Relaxed structures: In0.5Ga0.5Sb/AlAs0.125Sb0.875 on In0.25Al0.75Sb(001)

Each layer is strained to the substrate's lattice, and an alloy is one quasirandom cell.

A superlattice of the two layers (Al24As4Ga12In12Sb44), relaxed in r2SCAN:
96
Lattice="8.8459 0 0 0 8.8459 0 0 0 36.9829" pbc="T T T"
Ga 4.403 4.331 0.634
Ga 4.442 0.088 0.688
Ga 0.013 4.425 0.705
In 8.827 8.842 0.843
Sb 2.228 4.395 2.17
Sb 6.612 4.465 2.182
Sb 2.356 0.03 2.306
Sb 6.489 8.793 2.375
Ga 6.556 6.571 3.833
In 6.596 2.267 3.946
In 2.278 6.591 3.905
In 2.26 2.258 3.968
Sb 8.724 6.625 5.383
Sb -0.001 2.209 5.59
Sb 4.541 6.524 5.567
Sb 4.434 2.324 5.716
Ga 4.466 4.471 7.237
In 8.809 4.483 7.198
In 4.463 8.803 7.225
In 8.797 8.776 7.198
Sb 2.307 4.534 8.761
Sb 6.543 4.434 8.873
Sb 2.203 8.735 8.873
Sb 6.636 0 8.985
In 2.244 2.25 10.413
Ga 6.599 2.253 10.423
Ga 2.25 6.592 10.418
Ga 6.604 6.603 10.417
Sb 8.843 6.525 11.858
Sb 8.74 2.332 11.963
Sb 4.435 6.627 11.973
Sb 4.527 2.218 12.079
Ga 4.472 4.463 13.545
Ga 8.79 4.468 13.527
Ga 4.466 8.807 13.526
In 8.81 8.815 13.473
Sb 2.201 4.435 14.948
Sb 2.293 8.843 15.018
Sb 6.638 4.535 15.138
Sb 6.563 8.731 15.15
In 2.229 2.238 16.67
In 6.622 2.198 16.729
In 2.206 6.617 16.695
Ga 6.628 6.648 16.786
Sb 0.03 2.185 18.394
Sb 4.397 2.203 18.421
Sb 4.472 6.64 18.35
Sb 8.788 6.655 18.375
Al 4.428 4.437 19.849
Al 0.106 0.011 19.95
Al 8.84 4.408 19.859
Al 4.321 8.829 19.913
Sb 6.616 0.019 21.348
As 2.236 0.007 21.35
Sb 2.225 4.425 21.354
Sb 6.619 4.398 21.372
Al 2.222 6.745 22.741
Al 2.312 2.113 22.798
Al 6.63 6.642 22.821
Al 6.519 2.196 22.905
Sb 0.017 2.192 24.259
As 4.394 2.188 24.271
Sb 4.406 6.647 24.292
Sb 0.022 6.652 24.28
Al 4.419 0.106 25.707
Al 4.404 4.308 25.686
Al 0.001 0.009 25.79
Al 0.016 4.412 25.765
Sb 2.229 0.017 27.258
Sb 6.616 0.019 27.257
Sb 2.23 4.403 27.258
Sb 6.616 4.402 27.258
Al 2.21 2.208 28.781
Al 6.638 2.193 28.806
Al 2.225 6.635 28.755
Al 6.621 6.652 28.78
Sb 0.02 2.193 30.31
Sb 4.407 2.185 30.297
Sb 0.02 6.653 30.308
Sb 4.405 6.662 30.297
Al 4.413 4.422 31.747
Al 0.011 4.407 31.804
Al 0.115 0.019 31.882
Al 4.318 0.003 31.861
As 2.233 0.029 33.296
Sb 6.623 0.018 33.281
Sb 2.245 4.405 33.292
Sb 6.601 4.4 33.27
Al 6.62 6.63 34.737
Al 2.234 6.743 34.653
Al 2.323 2.118 34.763
Al 6.509 2.209 34.821
As 4.414 2.182 36.22
Sb 8.844 2.255 36.169
Sb 0.025 6.592 36.158
Sb 4.405 6.659 36.217
